Relaxed crystal structures

MnVOF5·4H2O (P1), relaxed in HSE06+D3:
{"group": "P1", "cell": {"a": 5.472, "b": 7.031, "c": 9.921, "alpha": 88.61, "beta": 87.46, "gamma": 70.81}, "sites": [["Mn", "1a", 0, 0, 0], ["Mn", "1a", 0.0021, 0.5083, 0.5004], ["V", "1a", 0.4747, 0.0352, 0.5037], ["V", "1a", 0.527, 0.4713, 0.0047], ["O", "1a", 0.1319, 0.63, 0.668], ["O", "1a", 0.1347, 0.1182, 0.8468], ["O", "1a", 0.2433, 0.2508, 0.5274], ["O", "1a", 0.2493, 0.573, 0.3771], ["O", "1a", 0.2536, 0.0731, 0.1346], ["O", "1a", 0.7418, 0.9331, 0.8655], ["O", "1a", 0.7513, 0.2541, 0.0322], ["O", "1a", 0.7548, 0.44, 0.6217], ["O", "1a", 0.867, 0.8812, 0.1532], ["O", "1a", 0.8688, 0.3886, 0.332], ["H", "1a", 0.2133, 0.5426, 0.7425], ["H", "1a", 0.2208, 0.2183, 0.8641], ["H", "1a", 0.224, 0.7268, 0.6545], ["H", "1a", 0.2423, 0.0235, 0.7788], ["H", "1a", 0.2426, 0.2134, 0.1433], ["H", "1a", 0.2539, 0.5313, 0.2822], ["H", "1a", 0.2614, 0.7102, 0.3793], ["H", "1a", 0.266, 0.0169, 0.2258], ["H", "1a", 0.7374, 0.796, 0.8612], ["H", "1a", 0.7382, 0.4876, 0.7159], ["H", "1a", 0.7447, 0.9803, 0.7726], ["H", "1a", 0.7527, 0.2999, 0.6219], ["H", "1a", 0.7699, 0.9729, 0.2256], ["H", "1a", 0.7726, 0.787, 0.1353], ["H", "1a", 0.7757, 0.4804, 0.2624], ["H", "1a", 0.7853, 0.2859, 0.3444], ["F", "1a", 0.2422, 0.7517, 0.9634], ["F", "1a", 0.2744, 0.4489, 0.1341], ["F", "1a", 0.299, 0.9208, 0.3849], ["F", "1a", 0.3493, 0.3873, 0.8705], ["F", "1a", 0.3834, 0.8925, 0.6512], ["F", "1a", 0.6282, 0.6259, 0.1314], ["F", "1a", 0.6406, 0.1115, 0.3496], ["F", "1a", 0.7055, 0.5651, 0.8645], ["F", "1a", 0.723, 0.0842, 0.6133], ["F", "1a", 0.7661, 0.7613, 0.4691]]}

MgNbOF5·4H2O (P21), relaxed in r2SCAN+U+rVV10:
{"group": "P2_1", "cell": {"a": 5.431, "b": 10.184, "c": 7.361, "beta": 108.89}, "sites": [["Mg", "2a", 0.0026, -0.0018, 0.2575], ["Nb", "2a", 0.4875, 0.5022, 0.2276], ["O", "2a", 0.1062, 0.656, 0.6111], ["O", "2a", 0.1143, 0.839, 0.1275], ["O", "2a", 0.2595, 0.3691, 0.6848], ["O", "2a", 0.2576, 0.126, 0.1892], ["O", "2a", 0.2642, 0.5413, 0.0041], ["H", "2a", 0.201, 0.6444, 0.5209], ["H", "2a", 0.193, 0.849, 0.0272], ["H", "2a", 0.2014, 0.7241, 0.6985], ["H", "2a", 0.2292, 0.7792, 0.2192], ["H", "2a", 0.2305, 0.2787, 0.7139], ["H", "2a", 0.2585, 0.2148, 0.2376], ["H", "2a", 0.2363, 0.1359, 0.0539], ["H", "2a", 0.2667, 0.3673, 0.5547], ["F", "2a", 0.2255, 0.1072, 0.7993], ["F", "2a", 0.2578, 0.9481, 0.5045], ["F", "2a", 0.2551, 0.3849, 0.3077], ["F", "2a", 0.3658, 0.8478, 0.859], ["F", "2a", 0.401, 0.6475, 0.3702]]}

CdNbOF5·4H2O (P21), relaxed in r2SCAN+U+rVV10:
{"group": "P2_1", "cell": {"a": 5.355, "b": 10.444, "c": 7.635, "beta": 106.57}, "sites": [["Cd", "2a", -0.014, 0.0043, 0.2487], ["Nb", "2a", 0.499, 0.5035, 0.2365], ["O", "2a", 0.0862, 0.68, 0.5965], ["O", "2a", 0.1048, 0.8224, 0.1212], ["O", "2a", 0.2968, 0.3628, 0.6766], ["O", "2a", 0.2782, 0.1374, 0.1677], ["O", "2a", 0.2846, 0.5453, 0.0251], ["H", "2a", 0.1975, 0.6645, 0.5177], ["H", "2a", 0.1956, 0.8377, 0.0293], ["H", "2a", 0.1715, 0.7483, 0.6788], ["H", "2a", 0.2248, 0.7712, 0.2143], ["H", "2a", 0.2376, 0.277, 0.6935], ["H", "2a", 0.2715, 0.2222, 0.2188], ["H", "2a", 0.2294, 0.1503, 0.0363], ["H", "2a", 0.2933, 0.3655, 0.5485], ["F", "2a", 0.2121, 0.1103, 0.7821], ["F", "2a", 0.2636, 0.942, 0.5134], ["F", "2a", 0.2603, 0.3829, 0.3045], ["F", "2a", 0.3423, 0.8574, 0.8534], ["F", "2a", 0.3974, 0.6402, 0.3774]]}
